Relaxed crystal structures

CrF2 (P21/c), relaxed in r2SCAN:
{"group": "P2_1/c", "cell": {"a": 3.58, "b": 4.663, "c": 5.507, "beta": 121.77}, "sites": [["Cr", "2a", 0, 0, 0], ["F", "4e", 0.2446, 0.197, 0.7941]]}

Cr2F5 (C2/c), relaxed in r2SCAN:
{"group": "C2/c", "cell": {"a": 12.521, "b": 4.828, "c": 5.685, "beta": 103.73}, "sites": [["Cr", "8f", 0.1424, 0.2572, 0.2873], ["F", "4e", 0, 0.0928, 0.25], ["F", "8f", 0.1063, 0.4307, -0.0295], ["F", "8f", 0.295, 0.4181, 0.3653]]}

Cr3F8 (Immm), relaxed in r2SCAN:
{"group": "Immm", "cell": {"a": 5.961, "b": 6.505, "c": 7.251}, "sites": [["Cr", "2a", 0, 0, 0], ["Cr", "4f", 0.2456, 0.5, 0], ["F", "4i", 0, 0, 0.3273], ["F", "4j", 0.5, 0, 0.3282], ["F", "8n", 0.2369, 0.2095, 0]]}

Cr3F8 (P2), relaxed in r2SCAN:
{"group": "P2", "cell": {"a": 4.597, "b": 5.463, "c": 5.997, "beta": 102.71}, "sites": [["Cr", "1c", 0.5, 0.382, 0], ["Cr", "1a", 0, 0.8772, 0], ["Cr", "1b", 0, 0.143, 0.5], ["F", "2e", 0.2824, 0.132, 0.1251], ["F", "2e", 0.1377, 0.8889, 0.7249], ["F", "2e", 0.2098, 0.3801, 0.721], ["F", "2e", 0.2838, 0.6294, 0.1199]]}

Cr2F5 (P-1), relaxed in r2SCAN:
{"group": "P-1", "cell": {"a": 7.107, "b": 4.855, "c": 5.411, "alpha": 89.31, "beta": 103.55, "gamma": 110.17}, "sites": [["Cr", "2i", 0.2769, 0.37, 0.283], ["Cr", "2i", 0.2901, 0.8822, 0.7845], ["F", "2i", -0.0285, 0.1004, 0.2428], ["F", "2i", 0.2193, 0.5273, -0.0448], ["F", "2i", 0.2195, 0.6756, 0.4636], ["F", "2i", 0.3889, 0.2496, 0.6216], ["F", "2i", 0.4092, 0.1179, 0.1247]]}
